Relaxed surfaces of Lu2V2O7 (Fd-3m)

Miller indices refer to the conventional cell with roughly a = 9.9 Å. A slab's termination, or an adsorbate's site, needn't be the most stable one. Unless it was free, the lattice is the bulk crystal's, which may come from another functional.

A (110) slab (12 Lu, 42 O and 12 V atoms, net moment 12 μB), relaxed in r2SCAN+U with the first 34 atoms held:
66
Lattice="7.0034 0 0 0 9.9044 0 0 0 26.3447" pbc="T T F"
O 3.802 3.714 9.863
O 6.704 3.714 9.863
O 0.3 6.19 9.863
O 3.202 6.19 9.863
Lu 1.751 2.476 10.163
V 5.253 2.476 10.163
V 1.751 7.428 10.163
Lu 5.253 7.428 10.163
O 3.802 1.238 10.463
O 6.704 1.238 10.463
O 0.3 8.666 10.463
O 3.202 8.666 10.463
V 0 0 11.914
V 3.502 0 11.914
O 1.751 0.814 11.914
O 5.253 3.29 11.914
O 1.751 3.714 11.914
Lu 0 4.952 11.914
Lu 3.502 4.952 11.914
O 5.253 6.19 11.914
O 1.751 6.614 11.914
O 5.253 9.09 11.914
O 3.802 1.238 13.365
O 6.704 1.238 13.365
O 0.3 8.666 13.365
O 3.202 8.666 13.365
Lu 1.751 2.476 13.665
V 5.253 2.476 13.665
V 1.751 7.428 13.665
Lu 5.253 7.428 13.665
O 3.802 3.714 13.964
O 6.704 3.714 13.964
O 0.3 6.19 13.964
O 3.202 6.19 13.964
O 0.252 8.384 6.303
O 3.282 8.444 6.365
V 1.767 7.601 6.7
Lu 5.253 7.159 6.83
O 0.278 5.931 6.965
O 3.207 5.964 6.966
O 5.252 1.506 8.44
O 5.27 8.562 8.359
Lu 3.534 0.062 8.536
O 1.755 1.155 8.451
O 1.754 4.167 8.501
V 0.105 5.031 8.469
V 3.386 5.032 8.468
O 5.248 5.757 8.489
O 1.736 8.186 8.457
Lu 6.974 0.075 8.564
Lu 3.536 0.059 15.3
Lu 6.976 0.079 15.256
O 1.758 4.168 15.329
O 5.243 5.757 15.339
O 1.757 1.156 15.377
O 5.253 1.506 15.387
V 0.096 5.031 15.356
V 3.378 5.033 15.361
O 1.729 8.187 15.369
O 5.281 8.562 15.469
O 0.271 5.913 16.864
O 3.203 5.984 16.862
Lu 5.258 7.159 16.998
V 1.782 7.603 17.127
O 3.29 8.47 17.443
O 0.263 8.362 17.542

A (110) slab with H added as an adsorbate (1 H, 12 Lu, 42 O and 12 V atoms, net moment 13 μB), relaxed in r2SCAN+U with the first 16 atoms held:
67
Lattice="7.0034 0 0 0 9.9044 0 0 0 26.3447" pbc="T T F"
O 0.252 8.384 6.303
O 3.282 8.444 6.365
V 1.767 7.601 6.7
Lu 5.253 7.159 6.83
O 0.278 5.931 6.965
O 3.207 5.964 6.966
O 5.252 1.506 8.44
O 5.27 8.562 8.359
Lu 3.534 0.062 8.536
O 1.755 1.155 8.451
O 1.754 4.167 8.501
V 0.105 5.031 8.469
V 3.386 5.032 8.468
O 5.248 5.757 8.489
O 1.736 8.186 8.457
Lu 6.974 0.075 8.564
O 3.838 3.671 9.725
O 6.686 3.672 9.771
O 0.294 6.179 9.889
O 3.22 6.162 9.943
V 5.239 2.421 10.03
Lu 1.814 2.514 10.033
Lu 5.268 7.392 10.162
V 1.777 7.455 10.258
O 3.756 1.263 10.457
O 6.746 1.258 10.48
O 0.257 8.668 10.46
O 3.212 8.657 10.458
Lu 6.931 4.739 11.76
V 6.983 0.049 11.886
O 1.767 0.676 11.886
O 5.231 3.259 11.882
O 1.78 3.665 11.917
Lu 3.579 4.848 11.931
O 5.202 9.159 11.879
V 3.455 0.095 11.951
O 5.323 6.17 11.953
O 1.668 6.616 11.955
O 6.769 1.357 13.331
O 0.213 8.759 13.326
O 3.745 1.336 13.386
O 3.256 8.743 13.445
Lu 5.245 7.624 13.53
V 1.754 7.511 13.67
V 5.24 2.449 13.861
Lu 1.796 2.635 13.884
O 3.347 6.261 13.924
O 3.812 3.776 14.028
O 6.697 3.789 14.014
O 0.188 6.408 14.325
Lu 0.023 0.105 15.14
V 3.382 5.166 15.311
Lu 3.478 0.041 15.365
O 5.276 1.564 15.411
O 1.77 4.307 15.428
V 6.975 5.044 15.376
O 1.75 1.257 15.48
O 1.7 8.44 15.461
O 5.323 8.589 15.475
O 5.143 5.579 15.802
O 2.946 6.291 16.882
Lu 5.151 7.335 17.119
O 0.046 5.137 17.243
V 1.917 7.796 17.162
O 3.423 8.788 17.454
H 0.931 4.931 17.567
O 0.244 7.974 17.68

A (110) slab with H added as an adsorbate (1 H, 12 Lu, 42 O and 12 V atoms, net moment 13 μB), relaxed in r2SCAN+U with the first 16 atoms held:
67
Lattice="7.0034 0 0 0 9.9044 0 0 0 26.3447" pbc="T T F"
O 0.252 8.384 6.303
O 3.282 8.444 6.365
V 1.767 7.601 6.7
Lu 5.253 7.159 6.83
O 0.278 5.931 6.965
O 3.207 5.964 6.966
O 5.252 1.506 8.44
O 5.27 8.562 8.359
Lu 3.534 0.062 8.536
O 1.755 1.155 8.451
O 1.754 4.167 8.501
V 0.105 5.031 8.469
V 3.386 5.032 8.468
O 5.248 5.757 8.489
O 1.736 8.186 8.457
Lu 6.974 0.075 8.564
O 3.841 3.665 9.735
O 6.695 3.684 9.788
O 0.304 6.181 9.883
O 3.196 6.154 9.949
V 5.265 2.415 10.027
Lu 1.792 2.515 10.032
Lu 5.263 7.393 10.186
V 1.765 7.474 10.218
O 6.765 1.267 10.447
O 3.244 8.648 10.447
O 0.246 8.67 10.44
O 3.78 1.25 10.487
Lu 6.961 4.752 11.805
V 3.598 0.04 11.945
V 0.097 0.07 11.886
O 1.78 0.606 11.863
O 5.266 3.238 11.89
O 1.789 3.641 11.932
Lu 3.621 4.77 11.916
O 1.594 6.692 11.935
O 5.241 9.131 11.937
O 5.318 6.145 11.956
O 6.791 1.308 13.342
O 0.276 8.71 13.344
O 3.76 1.29 13.363
O 3.229 8.665 13.453
V 1.752 7.51 13.612
Lu 5.32 7.431 13.683
O 3.143 6.168 13.807
V 5.275 2.448 13.854
Lu 1.822 2.663 13.943
O 6.747 3.743 14.025
O 3.844 3.767 14.024
O 0.325 6.402 14.233
Lu 0.055 0.089 15.142
V 3.347 5.179 15.314
Lu 3.518 0.03 15.356
O 5.29 1.571 15.403
V 6.971 5.021 15.418
O 5.113 5.863 15.41
O 1.753 8.411 15.441
O 1.785 1.24 15.488
O 1.842 4.268 15.546
O 5.366 8.63 15.493
O 3.045 6.313 16.894
Lu 5.217 7.272 17.096
V 1.995 7.835 17.166
O 6.574 5.347 17.315
O 3.459 8.833 17.457
O 0.334 7.985 17.697
H 0.303 5.249 17.93

A (110) slab with H added as an adsorbate (1 H, 12 Lu, 42 O and 12 V atoms, net moment 13 μB), relaxed in r2SCAN+U with the first 16 atoms held:
67
Lattice="7.0034 0 0 0 9.9044 0 0 0 26.3447" pbc="T T F"
O 0.252 8.384 6.303
O 3.282 8.444 6.365
V 1.767 7.601 6.7
Lu 5.253 7.159 6.83
O 0.278 5.931 6.965
O 3.207 5.964 6.966
O 5.252 1.506 8.44
O 5.27 8.562 8.359
Lu 3.534 0.062 8.536
O 1.755 1.155 8.451
O 1.754 4.167 8.501
V 0.105 5.031 8.469
V 3.386 5.032 8.468
O 5.248 5.757 8.489
O 1.736 8.186 8.457
Lu 6.974 0.075 8.564
O 6.664 3.656 9.713
O 3.812 3.675 9.775
O 3.196 6.173 9.882
V 5.254 2.418 10.032
Lu 1.712 2.533 10.014
O 0.297 6.151 9.956
Lu 5.254 7.396 10.191
V 1.735 7.469 10.223
O 3.283 8.671 10.411
O 3.732 1.263 10.479
O 6.744 1.258 10.475
O 0.264 8.647 10.456
Lu 3.556 4.734 11.799
V 3.596 0.02 11.873
V 0.071 0.076 11.95
O 1.742 0.546 11.904
O 5.252 3.243 11.87
O 1.711 3.637 11.922
Lu 6.893 4.786 11.927
O 1.915 6.711 11.925
O 5.293 9.124 11.943
O 5.181 6.145 11.964
O 3.737 1.31 13.312
O 3.246 8.72 13.342
O 6.741 1.296 13.405
O 0.277 8.656 13.465
V 1.757 7.525 13.621
Lu 5.199 7.446 13.682
O 0.378 6.162 13.799
V 5.242 2.442 13.866
Lu 1.669 2.673 13.945
O 3.757 3.752 14.01
O 6.658 3.777 14.02
O 3.151 6.417 14.257
Lu 3.446 0.102 15.136
V 0.162 5.19 15.315
Lu 6.985 0.048 15.368
O 5.188 1.591 15.421
V 3.544 5.023 15.409
O 5.394 5.88 15.392
O 1.755 8.436 15.447
O 1.722 1.256 15.49
O 1.661 4.272 15.545
O 5.139 8.644 15.492
O 0.454 6.319 16.884
Lu 5.281 7.275 17.091
V 1.504 7.84 17.164
O 3.963 5.321 17.302
O 0.044 8.838 17.463
O 3.171 7.961 17.693
H 3.235 5.204 17.922

A (110) slab with H added as an adsorbate (1 H, 12 Lu, 42 O and 12 V atoms, net moment 13 μB), relaxed in r2SCAN+U with the first 16 atoms held:
67
Lattice="7.0034 0 0 0 9.9044 0 0 0 26.3447" pbc="T T F"
O 0.252 8.384 6.303
O 3.282 8.444 6.365
V 1.767 7.601 6.7
Lu 5.253 7.159 6.83
O 0.278 5.931 6.965
O 3.207 5.964 6.966
O 5.252 1.506 8.44
O 5.27 8.562 8.359
Lu 3.534 0.062 8.536
O 1.755 1.155 8.451
O 1.754 4.167 8.501
V 0.105 5.031 8.469
V 3.386 5.032 8.468
O 5.248 5.757 8.489
O 1.736 8.186 8.457
Lu 6.974 0.075 8.564
O 3.834 3.694 9.833
O 6.671 3.685 9.765
O 0.262 6.187 9.905
O 3.222 6.188 9.873
V 5.261 2.408 10.032
Lu 1.728 2.497 10.065
Lu 5.235 7.425 10.178
V 1.743 7.468 10.248
O 3.257 8.692 10.421
O 3.749 1.286 10.483
O 6.739 1.272 10.471
O 0.257 8.671 10.471
Lu 3.594 4.755 11.821
Lu 6.986 4.914 11.778
O 1.795 6.634 11.849
V 3.565 0.028 11.893
O 1.736 0.6 11.869
O 5.218 6.177 11.945
O 5.258 9.167 11.908
V 0.065 0.07 11.964
O 5.333 3.297 11.988
O 1.719 3.653 11.982
O 3.72 1.314 13.325
O 6.776 1.328 13.414
O 3.242 8.703 13.363
O 0.174 8.709 13.47
Lu 5.223 7.496 13.646
V 1.717 7.509 13.652
O 0.322 6.118 13.829
V 5.266 2.417 13.874
Lu 1.683 2.681 14.005
O 3.804 3.725 14.043
O 3.223 6.263 14.04
O 6.676 3.667 14.408
Lu 3.427 0.082 15.135
V 3.561 5.064 15.262
V 0.138 5.185 15.341
Lu 6.959 0.03 15.361
O 5.169 1.507 15.418
O 5.336 5.936 15.373
O 1.703 1.22 15.523
O 1.851 4.359 15.513
O 1.719 8.353 15.497
O 5.092 8.623 15.543
O 0.376 6.148 16.947
Lu 5.211 7.243 17.109
O 3.844 5.27 17.155
V 1.448 7.723 17.198
O 6.996 8.696 17.516
H 3.057 5.101 17.682
O 3.095 7.834 17.768

A (110) slab with H added as an adsorbate (1 H, 12 Lu, 42 O and 12 V atoms, net moment 13 μB), relaxed in r2SCAN+U with the first 16 atoms held:
67
Lattice="7.0034 0 0 0 9.9044 0 0 0 26.3447" pbc="T T F"
O 0.252 8.384 6.303
O 3.282 8.444 6.365
V 1.767 7.601 6.7
Lu 5.253 7.159 6.83
O 0.278 5.931 6.965
O 3.207 5.964 6.966
O 5.252 1.506 8.44
O 5.27 8.562 8.359
Lu 3.534 0.062 8.536
O 1.755 1.155 8.451
O 1.754 4.167 8.501
V 0.105 5.031 8.469
V 3.386 5.032 8.468
O 5.248 5.757 8.489
O 1.736 8.186 8.457
Lu 6.974 0.075 8.564
O 6.674 3.65 9.704
O 3.822 3.67 9.783
O 0.316 6.192 9.881
O 3.183 6.178 9.891
V 5.258 2.429 10.047
Lu 1.723 2.541 10.03
Lu 5.262 7.352 10.142
V 1.747 7.453 10.174
O 3.234 8.641 10.444
O 3.748 1.226 10.49
O 6.758 1.242 10.472
O 0.289 8.657 10.468
V 3.507 0.03 11.905
V 0.053 0.057 11.931
O 5.29 3.199 11.904
O 5.254 6.092 11.871
O 1.727 6.582 11.943
O 5.268 9.107 11.909
O 1.745 0.74 11.981
O 1.751 3.625 11.952
Lu 3.621 4.684 11.957
Lu 6.948 4.764 12.101
O 3.185 8.626 13.308
O 3.777 1.21 13.396
O 6.727 1.181 13.424
O 0.3 8.629 13.36
Lu 5.255 7.521 13.452
V 1.696 7.351 13.558
Lu 1.785 2.449 13.862
V 5.267 2.303 13.962
O 3.824 3.673 14.038
O 0.169 6.166 13.975
O 3.291 6.185 13.961
O 6.731 3.608 14.079
Lu 3.479 9.789 15.269
V 3.381 5.042 15.378
O 1.775 8.179 15.363
O 5.254 8.392 15.385
Lu 0.048 9.774 15.358
O 1.761 1.079 15.467
O 5.252 1.399 15.492
V 0.011 4.919 15.483
O 1.846 4.181 15.594
O 5.136 5.314 15.887
O 3.072 6.381 16.941
O 0.263 6.152 16.981
V 1.555 7.464 17.025
Lu 5.228 7.201 17.057
O 0.242 8.643 17.421
O 3.504 8.881 17.441
H 3.401 9.52 18.151

A (110) slab with H added as an adsorbate (1 H, 12 Lu, 42 O and 12 V atoms, net moment 13 μB), relaxed in r2SCAN+U with the first 16 atoms held:
67
Lattice="7.0034 0 0 0 9.9044 0 0 0 26.3447" pbc="T T F"
O 0.252 8.384 6.303
O 3.282 8.444 6.365
V 1.767 7.601 6.7
Lu 5.253 7.159 6.83
O 0.278 5.931 6.965
O 3.207 5.964 6.966
O 5.252 1.506 8.44
O 5.27 8.562 8.359
Lu 3.534 0.062 8.536
O 1.755 1.155 8.451
O 1.754 4.167 8.501
V 0.105 5.031 8.469
V 3.386 5.032 8.468
O 5.248 5.757 8.489
O 1.736 8.186 8.457
Lu 6.974 0.075 8.564
O 3.825 3.692 9.796
O 6.669 3.687 9.797
O 3.172 6.145 9.921
O 0.339 6.167 9.916
V 5.236 2.395 10.038
Lu 1.75 2.498 10.049
Lu 5.28 7.378 10.166
V 1.769 7.496 10.182
O 3.727 1.272 10.437
O 0.312 8.649 10.449
O 3.259 8.607 10.429
O 6.733 1.255 10.456
V 3.52 0.044 11.922
V 0.057 0.079 11.943
O 1.701 0.68 11.932
O 5.23 3.197 11.936
Lu 3.593 4.693 11.864
Lu 6.879 4.66 11.91
O 5.246 6.099 11.914
O 5.332 9.071 11.899
O 1.748 3.61 11.977
O 1.785 6.601 12.045
O 3.236 8.639 13.387
O 0.338 8.662 13.407
O 6.706 1.213 13.477
O 3.736 1.274 13.468
Lu 5.289 7.578 13.462
V 1.77 7.467 13.572
V 5.235 2.327 14
Lu 1.772 2.537 13.957
O 0.128 6.22 14.03
O 3.788 3.698 14.138
O 6.705 3.663 14.071
O 3.375 6.258 14.101
V 0.048 5.063 15.339
Lu 3.496 9.837 15.304
V 3.42 5.115 15.386
O 1.791 8.195 15.413
O 5.289 8.408 15.441
Lu 0.041 9.834 15.355
O 1.763 1.108 15.533
O 5.252 1.405 15.548
O 1.733 4.262 15.522
O 5.232 5.296 15.958
O 0.337 6.16 16.878
O 3.126 6.306 16.982
Lu 5.31 7.17 17.088
V 1.644 7.505 17.082
O 3.419 8.818 17.489
O 0.292 8.564 17.554
H 3.272 9.436 18.212

A (110) slab with H added as an adsorbate (1 H, 12 Lu, 42 O and 12 V atoms, net moment 13 μB), relaxed in r2SCAN+U with the first 16 atoms held:
67
Lattice="7.0034 0 0 0 9.9044 0 0 0 26.3447" pbc="T T F"
O 0.252 8.384 6.303
O 3.282 8.444 6.365
V 1.767 7.601 6.7
Lu 5.253 7.159 6.83
O 0.278 5.931 6.965
O 3.207 5.964 6.966
O 5.252 1.506 8.44
O 5.27 8.562 8.359
Lu 3.534 0.062 8.536
O 1.755 1.155 8.451
O 1.754 4.167 8.501
V 0.105 5.031 8.469
V 3.386 5.032 8.468
O 5.248 5.757 8.489
O 1.736 8.186 8.457
Lu 6.974 0.075 8.564
O 3.833 3.691 9.8
O 6.676 3.688 9.792
O 0.325 6.149 9.928
O 3.16 6.16 9.915
V 5.265 2.395 10.036
Lu 1.759 2.501 10.045
Lu 5.234 7.377 10.167
V 1.734 7.495 10.185
O 3.771 1.256 10.445
O 6.776 1.274 10.444
O 0.252 8.61 10.449
O 3.205 8.643 10.427
V 6.989 0.049 11.935
V 3.452 0.077 11.927
O 1.805 0.664 11.917
O 5.258 3.2 11.936
Lu 3.613 4.666 11.884
Lu 6.901 4.693 11.89
O 5.236 6.101 11.917
O 5.182 9.072 11.903
O 1.751 3.607 11.975
O 1.759 6.607 12.047
O 3.794 1.25 13.448
O 0.273 8.647 13.407
O 3.173 8.667 13.393
O 6.777 1.256 13.484
Lu 5.222 7.58 13.467
V 1.719 7.474 13.575
V 5.273 2.334 13.989
Lu 1.762 2.551 13.963
O 0.104 6.228 14.036
O 3.792 3.7 14.125
O 6.711 3.68 14.073
O 3.348 6.267 14.099
V 0.038 5.073 15.341
Lu 0.041 9.845 15.33
Lu 3.498 9.846 15.317
V 3.412 5.119 15.382
O 1.765 8.201 15.414
O 5.275 8.415 15.447
O 1.773 1.116 15.533
O 5.267 1.409 15.535
O 1.729 4.268 15.522
O 5.222 5.3 15.953
O 0.322 6.159 16.885
O 3.12 6.312 16.974
Lu 5.296 7.173 17.088
V 1.628 7.509 17.083
O 3.412 8.827 17.487
O 0.289 8.561 17.575
H 3.272 9.455 18.202

A (110) slab with H added as an adsorbate (1 H, 12 Lu, 42 O and 12 V atoms, net moment 13 μB), relaxed in r2SCAN+U with the first 16 atoms held:
67
Lattice="7.0034 0 0 0 9.9044 0 0 0 26.3447" pbc="T T F"
O 0.252 8.384 6.303
O 3.282 8.444 6.365
V 1.767 7.601 6.7
Lu 5.253 7.159 6.83
O 0.278 5.931 6.965
O 3.207 5.964 6.966
O 5.252 1.506 8.44
O 5.27 8.562 8.359
Lu 3.534 0.062 8.536
O 1.755 1.155 8.451
O 1.754 4.167 8.501
V 0.105 5.031 8.469
V 3.386 5.032 8.468
O 5.248 5.757 8.489
O 1.736 8.186 8.457
Lu 6.974 0.075 8.564
O 3.824 3.68 9.797
O 6.672 3.672 9.76
O 0.333 6.196 9.876
O 3.183 6.174 9.894
V 5.259 2.416 10.036
Lu 1.732 2.522 10.048
Lu 5.277 7.352 10.143
V 1.764 7.467 10.17
O 3.763 1.235 10.473
O 6.748 1.243 10.453
O 0.274 8.647 10.457
O 3.224 8.638 10.459
V 0.058 0.053 11.907
V 3.511 0.065 11.942
O 1.742 0.708 11.879
O 5.274 3.184 11.927
Lu 3.614 4.687 11.924
O 5.259 6.092 11.879
O 5.256 9.119 11.901
O 1.753 3.617 11.973
O 1.761 6.583 11.974
Lu 6.919 4.712 12.084
O 0.299 8.623 13.32
O 3.745 1.214 13.373
O 6.746 1.208 13.387
O 3.194 8.632 13.361
V 1.735 7.38 13.549
Lu 5.251 7.538 13.451
V 5.279 2.343 13.93
Lu 1.773 2.533 13.941
O 3.83 3.673 14.036
O 0.173 6.173 13.983
O 3.351 6.19 14.012
O 6.735 3.625 14.096
Lu 7.002 9.822 15.266
O 5.217 1.395 15.441
V 3.443 5.021 15.386
O 1.682 8.181 15.358
O 5.239 8.396 15.397
Lu 3.432 9.764 15.361
O 1.736 1.089 15.474
V 0.079 5.07 15.486
O 1.838 4.204 15.575
O 5.237 5.295 15.986
O 3.133 6.214 16.875
V 1.823 7.524 17.044
O 0.338 6.445 17.089
Lu 5.156 7.225 17.084
O 3.223 8.657 17.43
O 0.037 8.972 17.426
H 0.197 9.623 18.117

A (110) slab with H added as an adsorbate (1 H, 12 Lu, 42 O and 12 V atoms, net moment 13 μB), relaxed in r2SCAN+U with the first 16 atoms held:
67
Lattice="7.0034 0 0 0 9.9044 0 0 0 26.3447" pbc="T T F"
O 0.252 8.384 6.303
O 3.282 8.444 6.365
V 1.767 7.601 6.7
Lu 5.253 7.159 6.83
O 0.278 5.931 6.965
O 3.207 5.964 6.966
O 5.252 1.506 8.44
O 5.27 8.562 8.359
Lu 3.534 0.062 8.536
O 1.755 1.155 8.451
O 1.754 4.167 8.501
V 0.105 5.031 8.469
V 3.386 5.032 8.468
O 5.248 5.757 8.489
O 1.736 8.186 8.457
Lu 6.974 0.075 8.564
O 3.834 3.664 9.735
O 6.683 3.677 9.797
O 0.316 6.185 9.887
O 3.181 6.192 9.876
V 5.261 2.424 10.046
Lu 1.774 2.531 10.039
Lu 5.245 7.351 10.14
V 1.755 7.454 10.173
O 3.753 1.237 10.479
O 6.75 1.238 10.467
O 0.288 8.648 10.462
O 3.236 8.649 10.453
V 0.071 0.036 11.92
V 3.518 0.048 11.915
O 1.749 0.727 11.934
O 5.224 3.192 11.922
O 5.252 6.088 11.869
O 1.772 6.575 11.943
O 5.266 9.112 11.908
O 1.75 3.616 11.966
Lu 6.896 4.694 11.957
Lu 3.568 4.745 12.078
O 0.331 8.623 13.327
O 3.211 8.627 13.347
O 3.771 1.185 13.387
O 6.745 1.216 13.409
Lu 5.26 7.521 13.448
V 1.812 7.351 13.557
V 5.247 2.315 13.937
Lu 1.705 2.49 13.903
O 0.215 6.185 13.965
O 3.34 6.168 13.978
O 3.77 3.609 14.082
O 6.683 3.683 14.052
Lu 0.022 9.797 15.273
Lu 3.453 9.774 15.343
V 0.123 5.058 15.396
O 1.737 8.183 15.368
O 5.253 8.399 15.373
O 1.745 1.085 15.474
O 5.233 1.409 15.464
V 3.507 4.923 15.478
O 1.66 4.193 15.602
O 5.376 5.325 15.9
O 0.434 6.403 16.948
O 3.246 6.15 16.991
V 1.969 7.457 17.021
Lu 5.273 7.234 17.062
O 3.288 8.647 17.408
O 6.947 8.917 17.444
H 0.036 9.559 18.152

A (110) slab with H added as an adsorbate (1 H, 12 Lu, 42 O and 12 V atoms, net moment 13 μB), relaxed in r2SCAN+U with the first 16 atoms held:
67
Lattice="7.0034 0 0 0 9.9044 0 0 0 26.3447" pbc="T T F"
O 0.252 8.384 6.303
O 3.282 8.444 6.365
V 1.767 7.601 6.7
Lu 5.253 7.159 6.83
O 0.278 5.931 6.965
O 3.207 5.964 6.966
O 5.252 1.506 8.44
O 5.27 8.562 8.359
Lu 3.534 0.062 8.536
O 1.755 1.155 8.451
O 1.754 4.167 8.501
V 0.105 5.031 8.469
V 3.386 5.032 8.468
O 5.248 5.757 8.489
O 1.736 8.186 8.457
Lu 6.974 0.075 8.564
O 3.826 3.681 9.794
O 6.678 3.684 9.786
O 0.336 6.17 9.908
O 3.174 6.153 9.92
V 5.253 2.414 10.024
Lu 1.755 2.477 10.078
Lu 5.268 7.365 10.151
V 1.767 7.503 10.193
O 6.726 1.253 10.444
O 3.779 1.242 10.458
O 0.27 8.632 10.459
O 3.228 8.617 10.468
O 1.742 0.698 11.733
V 0.049 0.107 11.932
O 5.268 3.23 11.923
Lu 3.601 4.704 11.892
Lu 6.928 4.717 11.913
O 5.261 6.117 11.904
O 5.263 9.16 11.894
V 3.516 0.129 11.983
O 1.76 3.616 11.973
O 1.744 6.591 12.035
O 0.304 8.684 13.338
O 3.667 1.224 13.372
O 6.825 1.272 13.382
Lu 5.261 7.6 13.445
O 3.213 8.657 13.362
V 1.748 7.49 13.559
V 5.257 2.412 13.868
Lu 1.724 2.617 14.017
O 3.384 6.243 14.035
O 3.742 3.693 14.085
O 6.782 3.77 14.089
O 0.143 6.3 14.068
V 3.478 5.105 15.339
Lu 6.978 9.897 15.307
V 0.113 5.136 15.38
O 1.723 8.177 15.377
O 5.245 8.383 15.416
Lu 3.49 9.851 15.401
O 1.745 1.131 15.527
O 5.229 1.285 15.485
O 1.766 4.314 15.586
O 5.303 5.336 15.923
O 3.199 6.18 16.904
O 0.398 6.35 16.986
Lu 5.233 7.202 17.077
V 1.881 7.521 17.053
O 3.234 8.625 17.48
O 0.08 8.845 17.466
H 0.164 9.484 18.18

A (110) slab with H added as an adsorbate (1 H, 12 Lu, 42 O and 12 V atoms, net moment 13 μB), relaxed in r2SCAN+U with the first 16 atoms held:
67
Lattice="7.0034 0 0 0 9.9044 0 0 0 26.3447" pbc="T T F"
O 0.252 8.384 6.303
O 3.282 8.444 6.365
V 1.767 7.601 6.7
Lu 5.253 7.159 6.83
O 0.278 5.931 6.965
O 3.207 5.964 6.966
O 5.252 1.506 8.44
O 5.27 8.562 8.359
Lu 3.534 0.062 8.536
O 1.755 1.155 8.451
O 1.754 4.167 8.501
V 0.105 5.031 8.469
V 3.386 5.032 8.468
O 5.248 5.757 8.489
O 1.736 8.186 8.457
Lu 6.974 0.075 8.564
O 3.825 3.69 9.798
O 6.676 3.686 9.789
O 0.28 6.177 9.906
O 3.2 6.186 9.883
V 5.258 2.418 10.04
Lu 1.746 2.503 10.054
Lu 5.234 7.374 10.138
V 1.73 7.456 10.242
O 3.755 1.261 10.468
O 6.75 1.268 10.454
O 0.298 8.664 10.47
O 3.235 8.665 10.464
V 0.058 0.101 11.938
V 3.51 0.068 11.918
O 1.744 0.727 11.878
O 5.253 3.234 11.925
Lu 3.582 4.741 11.853
Lu 6.925 4.77 11.88
O 5.231 6.145 11.907
O 1.765 6.555 11.927
O 5.29 9.184 11.853
O 1.745 3.635 11.956
O 3.275 8.729 13.328
O 3.746 1.313 13.372
O 6.748 1.266 13.414
Lu 5.26 7.649 13.427
O 0.271 8.7 13.372
V 1.73 7.463 13.61
V 5.255 2.402 13.924
Lu 1.766 2.617 13.943
O 0.079 6.235 13.996
O 3.789 3.744 14.103
O 6.716 3.695 14.067
O 3.377 6.311 14.084
V 0.031 5.114 15.321
Lu 0.056 9.88 15.312
Lu 3.502 9.901 15.265
V 3.421 5.169 15.37
O 1.818 8.322 15.395
O 5.283 8.466 15.413
O 1.771 1.179 15.493
O 5.258 1.47 15.456
O 1.734 4.324 15.502
O 5.224 5.324 15.97
O 0.33 6.245 16.835
O 3.121 6.382 16.938
V 1.636 7.59 17.043
Lu 5.293 7.235 17.059
O 0.29 8.652 17.511
O 3.448 8.895 17.461
H 3.322 9.526 18.176

A (110) slab with H added as an adsorbate (1 H, 12 Lu, 42 O and 12 V atoms, net moment 13 μB), relaxed in r2SCAN+U with the first 16 atoms held:
67
Lattice="7.0034 0 0 0 9.9044 0 0 0 26.3447" pbc="T T F"
O 0.252 8.384 6.303
O 3.282 8.444 6.365
V 1.767 7.601 6.7
Lu 5.253 7.159 6.83
O 0.278 5.931 6.965
O 3.207 5.964 6.966
O 5.252 1.506 8.44
O 5.27 8.562 8.359
Lu 3.534 0.062 8.536
O 1.755 1.155 8.451
O 1.754 4.167 8.501
V 0.105 5.031 8.469
V 3.386 5.032 8.468
O 5.248 5.757 8.489
O 1.736 8.186 8.457
Lu 6.974 0.075 8.564
O 3.833 3.692 9.791
O 6.681 3.687 9.797
O 0.294 6.187 9.885
O 3.215 6.177 9.904
V 5.246 2.417 10.036
Lu 1.776 2.502 10.056
Lu 5.262 7.375 10.139
V 1.769 7.457 10.243
O 3.756 1.272 10.449
O 6.749 1.262 10.471
O 0.273 8.67 10.479
O 3.214 8.663 10.451
Lu 6.929 4.749 11.834
V 3.442 0.102 11.927
V 6.993 0.067 11.926
O 1.76 0.72 11.868
O 5.254 3.239 11.93
Lu 3.587 4.767 11.898
O 5.276 6.149 11.909
O 1.727 6.562 11.927
O 5.214 9.185 11.853
O 1.757 3.637 11.957
O 0.226 8.737 13.336
O 3.757 1.268 13.408
O 6.764 1.32 13.371
Lu 5.243 7.651 13.43
O 3.232 8.701 13.366
V 1.773 7.467 13.613
V 5.251 2.41 13.917
Lu 1.727 2.631 13.95
O 3.424 6.233 13.989
O 3.786 3.697 14.066
O 6.714 3.751 14.11
O 0.124 6.32 14.092
Lu 0 0.002 15.27
V 3.467 5.117 15.325
Lu 3.447 9.893 15.293
V 0.076 5.18 15.375
O 1.689 8.33 15.396
O 5.217 8.473 15.416
O 1.73 1.187 15.494
O 5.247 1.475 15.45
O 1.767 4.333 15.505
O 5.277 5.328 15.974
O 3.167 6.254 16.826
O 0.373 6.389 16.946
V 1.857 7.601 17.048
Lu 5.201 7.241 17.062
O 3.205 8.646 17.535
O 0.057 8.906 17.461
H 0.187 9.534 18.178
